Relaxed surfaces of PbGe2O6 (P321)

Miller indices refer to the conventional cell with roughly a = 8.4 Å, c = 4.7 Å. A slab's termination, or an adsorbate's site, needn't be the most stable one. Unless it was free, the lattice is the bulk crystal's, which may come from another functional.

A (30-32) slab (42 Ge, 126 O and 21 Pb atoms), relaxed in r2SCAN:
189
Lattice="8.4926 0 0 0 20.1793 0 0 0 27.4037" pbc="T T F"
O 1.571 11.257 7.493
O 7.554 18.866 7.45
O 1.796 18.441 7.795
O 2.863 6.261 7.964
O 8.431 16.177 8.118
O 7.187 20.032 8.071
O 8.129 13.024 8.157
O 2.91 13.517 8.304
Pb 1.272 1.43 8.523
O 5.412 13.596 8.46
O 3.021 16.054 8.502
O 0.141 6.791 8.573
Pb 1.707 8.083 8.598
Pb 1.028 14.505 8.64
Ge 0.165 17.869 8.578
O 3.12 9.567 8.743
Ge 0.148 11.398 8.701
Ge 2.822 11.701 8.67
O 2.931 3.142 8.796
O 8.444 3.054 8.808
Ge 4.39 14.955 8.931
O 5.703 2.755 9.018
Ge 2.66 4.9 8.983
O 8.485 9.612 8.979
O 5.593 16.251 9.092
Ge 2.846 17.759 9.057
O 5.785 9.195 9.208
O 4.187 11.42 9.793
O 1.477 11.848 9.912
O 7.306 18.013 9.893
Pb 5.891 19.896 9.938
Ge 7.19 3.109 10.018
O 4.117 4.841 10.044
O 7.152 5.109 9.976
O 7.258 11.369 9.976
O 1.339 17.786 10.039
O 4.146 18.432 9.998
Ge 4.324 2.912 10.145
O 1.357 5.035 10.185
Ge 4.338 9.535 10.201
Ge 0.033 6.365 10.374
Ge 7.163 9.492 10.384
Pb 5.826 12.848 10.386
O 4.162 1.059 10.512
O 7.338 1.177 10.497
Pb 5.515 6.349 10.487
Ge 6.662 16.417 10.501
O 3.952 7.718 10.596
O 4.172 14.495 10.648
O 7.197 14.605 10.605
O 1.389 7.626 10.719
O 7.222 7.649 10.716
O 1.477 0.815 10.784
O 1.412 14.606 10.772
O 5.747 3.27 11.37
O 2.945 9.658 11.547
O 3.061 2.888 11.594
O 8.382 2.993 11.644
O 5.644 9.776 11.565
O 8.454 9.851 11.828
O 8.133 16.435 11.763
O 2.95 16.714 11.789
Ge 0.024 1.13 11.901
Ge 2.932 14.829 11.93
O 5.519 16.705 11.872
Ge 2.943 0.993 11.963
Pb 1.58 11.323 11.963
Ge 8.464 14.632 12.002
Ge 2.599 7.856 12.051
Pb 1.525 4.276 12.211
O 8.459 5.892 12.234
O 3 12.871 12.228
Pb 1.116 17.914 12.186
Ge 4.242 18.048 12.202
O 2.9 19.298 12.245
O 5.609 19.284 12.236
O 8.226 19.481 12.329
O 8.436 12.784 12.354
O 2.884 6.02 12.45
O 5.709 12.525 12.476
O 5.672 5.965 12.584
O 1.448 1.322 13.137
O 1.456 14.98 13.107
O 7.16 1.176 13.282
O 4.218 1.287 13.388
Pb 5.795 2.886 13.408
O 3.947 7.914 13.41
O 1.326 8.181 13.401
O 7.237 14.561 13.402
O 4.136 14.685 13.364
O 7.149 8.113 13.468
Ge 7.224 6.243 13.61
Ge 4.23 12.829 13.622
Pb 5.392 9.457 13.702
Ge 8.432 9.457 13.702
Ge 6.826 19.547 13.702
Ge 4.23 6.084 13.782
Ge 7.224 12.67 13.794
O 7.149 10.801 13.936
O 4.136 4.229 14.04
O 7.237 4.353 14.001
O 1.326 10.733 14.003
O 3.947 11 13.994
Pb 5.795 16.028 13.996
O 4.218 17.627 14.016
O 7.16 17.738 14.121
O 1.456 3.934 14.296
O 1.448 17.592 14.267
O 5.672 12.949 14.819
O 5.709 6.389 14.928
O 8.436 6.13 15.05
O 2.884 12.894 14.954
O 8.226 19.612 15.074
Ge 4.242 0.866 15.202
Pb 1.116 1 15.218
O 3 6.043 15.176
O 8.459 13.021 15.169
Pb 1.525 14.638 15.193
O 2.9 19.796 15.159
O 5.609 19.809 15.168
Ge 8.464 4.282 15.402
Pb 1.58 7.591 15.441
Ge 2.599 11.057 15.353
Ge 2.943 17.921 15.441
O 5.519 2.209 15.531
Ge 2.932 4.085 15.473
Ge 0.024 17.784 15.503
O 2.95 2.2 15.614
O 8.133 2.479 15.641
O 8.454 9.063 15.575
O 5.644 9.138 15.838
O 8.382 15.921 15.76
O 3.061 16.026 15.809
O 2.945 9.255 15.857
O 5.747 15.644 16.034
O 1.412 4.308 16.631
O 1.477 18.099 16.619
O 1.389 11.288 16.685
O 7.222 11.264 16.687
O 7.197 4.308 16.799
O 4.172 4.419 16.756
O 3.952 11.196 16.808
Ge 6.662 2.497 16.903
Pb 5.515 12.565 16.917
O 7.338 17.737 16.906
O 4.162 17.855 16.891
Pb 5.826 6.065 17.018
Ge 7.163 9.422 17.02
Ge 0.033 12.548 17.03
Ge 4.338 9.379 17.203
O 1.357 13.879 17.219
Ge 4.324 16.002 17.259
O 4.146 0.482 17.405
O 1.339 1.128 17.364
O 7.258 7.544 17.428
O 7.152 13.804 17.427
O 4.117 14.073 17.359
Ge 7.19 15.805 17.386
O 7.306 0.901 17.511
O 1.477 7.066 17.492
Pb 5.891 19.197 17.466
O 4.187 7.494 17.611
O 5.785 9.719 18.195
Ge 2.846 1.155 18.346
O 5.593 2.663 18.312
O 8.485 9.302 18.425
Ge 2.66 14.014 18.421
O 5.703 16.159 18.386
Ge 4.39 3.959 18.473
O 2.931 15.772 18.608
O 8.444 15.86 18.595
Ge 2.822 7.213 18.734
Ge 0.148 7.516 18.703
O 3.12 9.347 18.66
Ge 0.165 1.045 18.826
Pb 1.028 4.409 18.764
Pb 1.707 10.831 18.805
O 0.141 12.122 18.83
O 3.021 2.859 18.902
O 5.412 5.318 18.943
Pb 1.272 17.484 18.88
O 2.91 5.397 19.1
O 8.129 5.89 19.246
O 8.431 2.737 19.286
O 7.187 19.061 19.332
O 2.863 12.653 19.44
O 1.796 0.472 19.609
O 1.571 7.656 19.911
O 7.554 0.048 19.954

A (01-11) slab (18 Ge, 54 O and 9 Pb atoms), relaxed in r2SCAN with the first 31 atoms held:
81
Lattice="8.4926 0 0 -4.2463 8.6774 0 0 0 26.0427" pbc="T T F"
Pb -1.544 7.154 10.942
O -1.339 4.951 11.027
O 1.329 4.965 11.018
O 2.758 0.587 11.113
O 0.068 0.354 11.343
O 5.45 0.169 11.374
Ge 1.284 1.781 11.589
Ge 4.246 1.569 11.682
O 2.826 2.729 12.135
O 5.599 2.828 12.073
O 0.01 3 12.248
Ge 0 4.887 12.361
Pb 3.088 4.887 12.361
O 0.01 6.775 12.474
O -2.893 6.946 12.649
O 2.826 7.046 12.587
Ge 4.246 8.205 13.04
Ge 1.284 7.993 13.133
O 1.204 0.928 13.348
O 4.314 0.743 13.379
O 7.004 0.51 13.609
O -1.339 4.824 13.695
O 1.329 4.81 13.704
Pb 6.948 2.62 13.78
O 4.531 4.798 13.909
Ge -2.567 6.109 14.313
O 4.531 7.42 14.716
Pb 2.702 0.92 14.845
O -1.339 7.394 14.93
O 1.329 7.408 14.921
O 2.758 3.03 15.016
O -1.2 7.931 7.003
O 4.505 6.541 7.252
O 1.047 0.829 7.37
O 1.343 6.372 7.397
Ge -2.825 7.76 7.629
Ge 0.327 7.669 7.844
O -0.246 1.239 7.898
Pb 3.94 2.647 7.963
O 5.4 0.493 8.204
O 0.168 4.326 8.364
O 5.522 4.383 8.695
O 2.883 4.599 8.65
Ge 0.041 2.746 8.953
Ge 4.276 5.743 8.959
Ge 1.369 5.507 9.093
O -2.954 7.253 9.351
O 0.033 6.895 9.455
O 2.846 6.817 9.591
Pb 6.864 0.208 9.846
O 7.032 2.429 9.801
O 1.411 2.275 9.861
O 4.485 2.415 10.056
Ge 5.774 3.755 10.447
O 4.53 5.127 10.794
O 5.463 2.606 15.279
O 0.009 2.899 15.311
Ge 1.272 4.265 15.543
Ge 4.262 3.995 15.617
O 5.614 5.25 15.991
O 2.852 5.155 16.159
Ge 0.005 7.337 16.226
O 4.184 0.551 16.276
O 7.197 0.813 16.279
Pb 3.138 7.336 16.295
O 0.116 5.516 16.363
O 1.284 0.732 16.484
Ge 5.599 1.63 16.922
Ge -0.031 2.024 17.003
O 1.206 3.384 17.3
O 4.348 3.054 17.354
O 6.915 2.717 17.689
O -1.202 7.366 17.691
O 1.377 7.639 17.659
Ge -2.663 8.273 17.819
Pb -1.721 4.998 17.923
O 4.503 7.178 17.966
O 5.608 0.268 18.282
O 0.278 1.416 18.826
Pb 2.694 3.147 18.856
O 1.658 0.902 19.071

A (03-32) slab (42 Ge, 126 O and 21 Pb atoms), relaxed in r2SCAN:
189
Lattice="8.4926 0 0 0 20.1793 0 0 0 27.155" pbc="T T F"
O 1.58 3.152 7.363
O 2.779 19.198 7.911
O 2.945 11.979 8.036
Pb 2.466 16.746 8.121
O 8.451 5.029 8.208
O 2.639 5.687 8.296
O 5.176 5.105 8.398
O 5.444 7.891 8.433
O 2.843 8.001 8.404
O 0.385 11.924 8.391
O 0.232 18.842 8.397
O 5.469 1.065 8.543
O 0.12 7.776 8.528
O 0.525 14.57 8.531
O 5.341 18.547 8.491
Pb 3.198 3.387 8.577
Ge 1.365 0.059 8.662
O 0.048 1.432 8.659
Ge 0.241 3.323 8.683
Ge 4.177 6.682 8.714
Pb 2.737 10.025 8.668
Ge 1.711 13.198 8.746
Ge 4.22 19.991 8.701
O 2.856 1.168 8.844
Ge 1.002 6.305 8.827
O 3.043 14.483 8.803
O 5.69 14.653 8.935
O 7.105 3.359 9.618
O 6.913 10.402 9.688
Pb 6.95 8.228 9.838
O 4.249 16.721 9.867
O 7.101 17.027 9.934
O 1.431 3.461 10.025
Pb 7.447 14.857 10.011
O 4.544 3.309 10.107
Ge 5.874 4.748 10.114
O 1.166 9.975 10.105
O 4.364 10.231 10.097
Ge 8.466 11.409 10.099
O 1.364 16.952 10.057
Ge 8.486 18.252 10.145
Pb 6.854 1.236 10.207
Ge 4.352 14.848 10.161
Ge 5.538 18.018 10.301
O 4.395 6.154 10.44
Ge 5.596 11.62 10.39
O 7.096 12.653 10.418
O 4.242 19.456 10.448
O 1.216 19.737 10.413
O 7.111 6.082 10.495
O 1.38 12.691 10.467
O 4.321 12.907 10.476
O 6.998 19.331 10.548
O 1.299 6.19 10.616
O 2.91 15.02 11.429
O 2.759 1.846 11.615
O 8.423 8.198 11.589
O 2.782 8.435 11.634
O 5.605 15.032 11.556
O 5.615 8.383 11.743
O 0.256 15.044 11.687
O 0.007 1.72 11.775
Ge 1.293 3.086 11.825
Ge 1.659 16.409 11.814
O 5.476 1.497 11.855
Ge 4.267 2.9 11.928
O 5.62 4.232 11.949
Ge 8.427 6.365 11.895
Ge 4.223 9.61 11.901
Pb 2.705 19.915 11.879
Pb 3.024 6.283 12.021
Ge 1.235 9.499 11.992
O 8.481 10.897 11.959
O 0.28 17.791 11.99
O 0.019 4.474 12.131
O 5.449 11.078 12.1
Pb 2.747 12.882 12.075
O 2.853 4.138 12.186
O 2.748 10.732 12.246
O 5.613 17.815 12.22
O 2.919 17.757 12.27
O 7.002 13.498 13.143
O 7.11 6.503 13.188
O 1.264 6.515 13.277
O 4.356 13.325 13.419
Ge 5.563 14.8 13.375
O 4.282 19.845 13.373
O 7.091 20.131 13.383
O 4.504 6.554 13.466
Pb 7.011 11.425 13.496
O 1.163 13.126 13.477
Ge 8.467 14.583 13.524
O 1.343 20.073 13.543
Ge 8.467 1.178 13.631
Ge 5.909 7.881 13.578
O 1.343 15.868 13.612
Ge 4.307 17.97 13.578
Pb 7.382 17.97 13.578
O 4.356 2.436 13.736
O 1.163 2.635 13.678
Pb 7.011 4.336 13.659
O 4.504 9.208 13.689
Ge 5.563 0.961 13.78
O 7.091 15.81 13.772
O 4.282 16.096 13.782
O 1.264 9.247 13.878
O 7.002 2.264 14.012
O 7.11 9.259 13.967
O 2.748 5.029 14.909
O 5.613 18.126 14.935
O 2.919 18.184 14.885
O 0.019 11.288 15.024
O 2.853 11.624 14.969
Pb 2.747 2.879 15.08
O 5.449 4.684 15.056
Pb 3.024 9.479 15.134
O 8.481 4.864 15.196
Ge 1.235 6.262 15.163
O 5.62 11.529 15.206
Ge 4.267 12.861 15.227
O 0.28 18.149 15.165
Ge 4.223 6.152 15.254
Ge 8.427 9.397 15.26
Ge 1.293 12.675 15.33
O 5.476 14.264 15.3
Pb 2.705 16.026 15.276
Ge 1.659 19.532 15.341
O 5.615 7.379 15.412
O 0.007 14.041 15.38
O 0.256 0.717 15.468
O 2.782 7.327 15.521
O 2.759 13.915 15.54
O 5.605 0.73 15.599
O 8.423 7.563 15.566
O 2.91 0.741 15.726
O 1.299 9.571 16.539
O 6.998 16.61 16.607
O 4.321 2.854 16.679
O 1.38 3.07 16.688
O 7.096 3.109 16.737
O 4.395 9.607 16.715
O 7.111 9.68 16.66
O 1.216 16.204 16.742
O 4.242 16.485 16.707
Ge 5.596 4.142 16.765
Pb 6.854 14.525 16.948
Ge 5.538 17.923 16.855
Ge 4.352 0.913 16.994
O 1.166 5.787 17.05
Ge 5.874 11.014 17.041
O 4.544 12.452 17.048
Ge 8.486 17.689 17.01
Pb 7.447 0.904 17.144
Ge 8.466 4.353 17.056
O 4.364 5.53 17.058
O 1.431 12.3 17.13
O 1.364 18.989 17.098
O 7.101 18.914 17.221
Pb 6.95 7.534 17.317
O 4.249 19.22 17.288
O 6.913 5.359 17.467
O 7.105 12.402 17.537
O 5.69 1.109 18.22
Ge 1.002 9.456 18.328
O 2.856 14.593 18.311
O 3.043 1.278 18.352
Ge 1.711 2.563 18.409
Ge 4.177 9.079 18.441
Pb 2.737 5.736 18.487
Ge 0.241 12.439 18.472
O 0.048 14.329 18.496
Ge 1.365 15.702 18.493
Ge 4.22 15.95 18.454
O 0.525 1.192 18.624
O 0.12 7.986 18.627
Pb 3.198 12.375 18.578
O 5.469 14.696 18.612
O 5.444 7.87 18.722
O 5.341 17.393 18.664
O 0.385 3.837 18.764
O 2.843 7.761 18.751
O 5.176 10.656 18.757
O 0.232 17.098 18.758
O 2.639 10.075 18.859
O 8.451 10.732 18.947
Pb 2.466 19.195 19.034
O 2.945 3.783 19.119
O 2.779 16.743 19.244
O 1.58 12.61 19.792

A (10-11) slab (18 Ge, 54 O and 9 Pb atoms), relaxed in r2SCAN with the first 33 atoms held:
81
Lattice="8.4926 0 0 4.2463 8.6774 0 0 0 26.0664" pbc="T T F"
O 5.667 5.627 10.936
Ge 2.567 3.665 11.024
O 2.893 5.527 10.998
O 5.667 1.704 11.113
O 2.893 1.803 11.051
O 8.483 5.61 11.228
Pb 10.037 7.154 11.556
Ge 7.209 1.781 12.204
O 11.535 8.504 12.204
Ge 4.246 1.605 12.354
O 3.962 3.456 12.38
O 9.831 3.659 12.45
O 8.425 8.395 12.356
O 7.164 3.645 12.459
O 5.734 8.086 12.465
Pb 5.404 4.887 12.976
Ge 8.493 4.887 12.976
O 5.734 1.688 13.486
O 7.164 6.129 13.493
O 9.831 6.115 13.501
O 8.425 1.379 13.595
O 3.962 6.319 13.571
Ge 4.246 8.169 13.597
O 3.042 1.271 13.748
Ge 7.209 7.993 13.747
Pb 1.544 2.62 14.395
O 8.483 4.164 14.723
O 5.667 8.07 14.838
Ge 11.06 6.109 14.927
O 11.386 7.971 14.901
O 5.667 4.147 15.016
O 2.893 4.247 14.954
O 8.483 8.054 15.131
O 9.981 7.856 7.235
O 8.889 3.222 7.285
Pb 10.044 4.761 7.826
O 3.115 6.019 8.115
O 3.993 1.016 8.297
O 7.184 1.239 8.33
O 8.424 6.049 8.381
Ge 11.304 8.084 8.433
O 5.753 5.613 8.52
Ge 8.583 7.934 8.487
O 1.267 1.119 8.666
Ge 8.583 2.419 9.023
Pb 5.399 2.362 9.097
O 7.176 3.638 9.407
O 3.92 3.839 9.557
Ge 4.327 5.68 9.603
O 4.104 7.573 9.583
O 9.82 3.707 9.689
Ge 7.136 5.584 9.723
O 7.267 7.56 9.725
O 9.967 8.039 9.681
Pb 1.509 0.206 10.494
O 8.385 1.72 10.81
Pb 5.794 0.939 15.433
Ge 7.17 4.152 16.228
O 1.369 1.833 16.318
O 7.245 2.22 16.282
O 3.905 5.913 16.347
O 7.231 6.087 16.322
O 9.867 6.11 16.296
O 4.141 2.153 16.394
Ge 4.307 4.074 16.353
Pb 5.504 7.191 16.781
Ge 8.545 7.293 16.892
O 5.749 4.268 17.415
O 9.839 8.587 17.361
O 12.656 8.642 17.408
Ge 2.732 1.702 17.465
O 7.185 8.511 17.474
O 8.446 3.806 17.608
Ge 8.483 1.965 17.759
O 3.065 3.742 17.784
Pb 10.157 5.195 18.253
Ge 11.232 8.399 18.489
O 8.64 6.534 18.569
O 1.53 1.815 18.773
O 7.258 1.385 19.015
O 11.403 6.832 19.168

A (02-21) slab (24 Ge, 72 O and 12 Pb atoms), relaxed in r2SCAN with the first 44 atoms held:
108
Lattice="8.4926 0 0 -4.2463 11.7859 0 0 0 25.927" pbc="T T F"
Pb 6.948 1.929 10.894
O 1.204 0.189 11.046
O 4.314 0.025 11.136
O 0.01 9.015 11.158
O 2.826 9.308 11.175
Ge 4.246 10.552 11.219
O -2.893 9.234 11.267
Ge 1.284 10.383 11.377
O 2.758 11.667 11.431
Ge 0 7.196 11.677
Pb 3.088 7.196 11.677
O 2.758 2.725 11.923
Ge 1.284 4.01 11.978
Ge 4.246 3.841 12.135
O 5.599 5.158 12.087
O 0.068 2.582 12.218
O 2.826 5.085 12.179
O 0.01 5.378 12.196
O 5.45 2.418 12.308
Pb 2.702 0.678 12.461
O -1.339 7.578 12.957
O 1.329 7.568 12.97
Ge -2.567 8.995 13.114
O 4.531 10.366 13.06
O 4.531 7.625 13.167
O -1.339 10.412 13.271
O 1.329 10.423 13.258
Pb -1.544 5.527 13.767
O 1.204 3.787 13.92
O 4.256 0.827 14.032
O 7.072 1.12 14.049
O 4.314 3.623 14.01
O 1.353 1.047 14.14
Ge 0 2.364 14.093
Ge 5.53 2.195 14.25
O 7.004 3.48 14.304
Ge 0 10.794 14.551
Pb 3.088 10.794 14.551
O 2.758 6.323 14.797
Ge 1.284 7.608 14.851
Ge 4.246 7.439 15.008
O -2.893 8.756 14.961
O 2.826 8.683 15.052
O 0.01 8.976 15.069
O 7.133 0.39 7.036
O 4.68 3.022 7.232
O 4.588 0.501 7.394
O 7.251 2.995 7.391
O 1.458 3.291 7.546
Ge 5.962 1.758 7.565
O 2.895 8.285 7.981
O -3.013 8.376 8.046
Pb 2.725 10.332 7.96
O 0.036 5.385 8.12
O 2.768 5.975 8.209
O 0.218 8.125 8.163
O 5.448 5.649 8.378
Ge 4.303 7.084 8.438
Ge 1.105 6.676 8.618
Ge 0.024 3.633 8.656
Pb 3.158 3.672 8.661
O -1.554 10.925 8.915
Ge 4.219 0.21 9.193
Ge 1.333 0.463 9.294
O 2.839 1.489 9.281
O 5.608 1.513 9.342
O 0.052 1.754 9.271
O 4.342 10.827 9.301
Pb -1.463 8.776 9.399
O 1.172 10.579 9.403
O -1.362 3.948 9.949
O 1.318 4 10.113
Ge 5.921 5.368 10.147
O 4.503 6.875 10.229
O 4.496 4.048 10.272
O -1.314 6.767 10.363
O 1.351 6.852 10.407
O 5.442 5.988 15.114
O 0.024 6.205 15.054
Pb 2.615 4.287 15.514
O 1.325 11.138 15.823
O -1.33 11.179 15.83
O 0.367 2.24 15.95
Ge 1.724 0.815 16.044
O -4.082 11.332 16.05
O 5.717 2.141 16.073
O 2.979 2.25 16.4
O 1.233 7.368 16.817
Pb -1.715 9.191 16.819
Ge 5.531 5.72 16.895
Ge 0.023 5.997 16.85
O 4.373 7.173 16.897
O 4.254 4.433 17.03
O -1.412 4.725 17.004
O 1.161 4.665 17.167
Ge 4.518 2.293 17.389
O -1.515 7.011 17.351
Pb 7.449 2.613 17.494
Ge 0.977 10.955 17.58
O 1.534 0.51 17.802
Ge 4.3 11.236 17.87
O 2.581 10.283 18.036
O 4.482 0.644 18.104
O -3.412 9.628 18.14
O -0.07 9.644 18.064
Pb 2.812 8.015 18.368
O 7.538 0.798 18.527
O 5.646 2.974 18.598

A (12-31) slab (30 Ge, 90 O and 15 Pb atoms), relaxed in r2SCAN with the first 54 atoms held:
135
Lattice="9.6606 0 0 -0.6569 12.5103 0 0 0 27.3756" pbc="T T F"
O 6.888 2.31 11.415
Ge 7.497 4.1 11.382
O -0.105 10.595 11.386
O 2.235 1.605 11.831
O 9.288 3.484 11.873
O 8.392 5.683 11.898
O 5.916 7.384 11.983
O 4.767 10.013 11.97
Pb 3.913 4.381 12.145
O 2.561 11.513 12.118
Ge 0.457 5.084 12.38
Ge 3.764 0.753 12.545
Pb 0.181 1.565 12.577
O 1.169 6.821 12.58
O 7.662 11.199 12.684
Ge 3.076 9.824 12.794
O 5.58 0.359 12.893
O 4.565 2.506 12.88
O 1.994 4.233 13.026
O 8.651 8.668 13.063
Ge 6.352 2.053 13.208
O 6.932 3.833 13.236
Ge -0.278 10.471 13.264
O 3.607 8.142 13.475
O 1.376 9.64 13.602
O 0.227 12.25 13.615
Pb 5.791 11.015 13.659
O 8.018 1.359 13.766
O 4.693 5.585 13.795
Ge 5.302 7.374 13.762
O 0.04 4.879 14.211
O 3.229 0.778 14.349
O 7.093 6.758 14.253
O 6.197 8.958 14.278
O 3.721 10.659 14.363
O 1.023 2.277 14.498
Pb 1.719 7.656 14.525
Ge 7.922 8.358 14.76
Ge 1.569 4.027 14.925
Pb 7.646 4.84 14.957
O 8.635 10.096 14.96
O 6.124 1.963 15.064
Ge 1.538 0.588 15.174
O 3.385 3.633 15.273
O 2.371 5.78 15.26
O -0.201 7.507 15.406
O 6.456 11.942 15.443
Ge 7.844 1.235 15.644
Ge 4.157 5.328 15.588
O 4.737 7.108 15.616
O 1.413 11.416 15.855
O 9.499 0.404 15.982
Pb 4.253 1.779 16.039
O 8.35 3.014 15.995
O 7.037 5.315 7.24
O 9.052 3.511 7.295
O 2.609 4.486 7.747
O 8.413 8.283 7.751
Ge 7.807 6.649 8.037
Ge 7.486 3.735 8.071
O -0.092 6.242 8.149
O 3.51 2.125 8.314
O 5.849 3.042 8.373
O 0.964 9.755 8.366
O 8.015 1.539 8.616
Ge 4.062 3.873 8.632
Ge 0.409 8.079 8.587
Pb 0.755 4.373 8.747
O 4.72 5.533 8.785
O 2.062 7.406 9.025
O 8.469 11.563 9.022
Ge 9.599 0.768 9.259
O 3.881 10.744 9.348
O 1.826 0.151 9.43
O 0.93 2.315 9.479
O 6.99 6.763 9.616
O 4.86 8.257 9.612
Pb 6.215 1.12 9.728
O 8.101 4.198 9.672
Ge 2.706 1.717 9.915
Pb 1.84 10.7 10.043
Ge 5.183 6.577 10.241
Ge 5.195 9.905 10.227
O 3.339 3.501 10.285
O 6.105 11.669 10.329
O 0.085 7.927 10.367
O 7.07 9.553 10.451
O 4.261 0.927 10.601
O 1.174 5.369 10.655
Ge 1.909 7.173 10.839
Ge 7.906 11.175 10.758
O 9.009 0.554 10.958
O 5.793 4.867 11.07
O 3.572 6.361 11.152
O 2.426 8.949 11.252
Pb 7.916 7.73 11.356
O 2.45 8.89 16.125
O 5.809 4.648 16.244
Ge 3.074 10.706 16.155
O 7.501 8.141 16.639
O 4.019 12.231 16.627
O 2.174 1.406 16.73
O 1.068 3.991 16.711
O 4.854 10.009 16.807
O 8.465 5.556 16.906
Pb 9.052 10.926 16.995
Ge 9.058 7.286 17.144
Ge 5.769 11.611 17.241
O 7.189 0.873 17.302
O 3.895 5.306 17.466
Pb 5.269 8.037 17.457
Ge 9.044 3.781 17.639
O 1.128 6.964 17.72
O 0.113 9.011 17.84
Ge 1.981 8.686 17.864
O 7.182 10.707 17.856
O 4.725 2.507 17.951
O 2.508 10.43 18.02
Ge 5.717 4.841 18.136
Ge 1.293 1.177 18.292
O 9.533 2.181 18.444
O 7.279 3.691 18.403
Pb 1.99 5.122 18.384
O 6.224 6.512 18.498
O 3.387 7.903 18.627
O 0.207 12.04 18.618
O 0.03 4.784 19.017
O 5.183 12.122 18.976
Pb 6.528 1.75 19.077
O 2.718 1.316 19.37
Ge 3.897 2.835 19.621
O 5.089 4.242 19.672
Pb 3.113 11.767 19.829
O 2.493 3.823 19.94
O 4.999 1.743 20.563
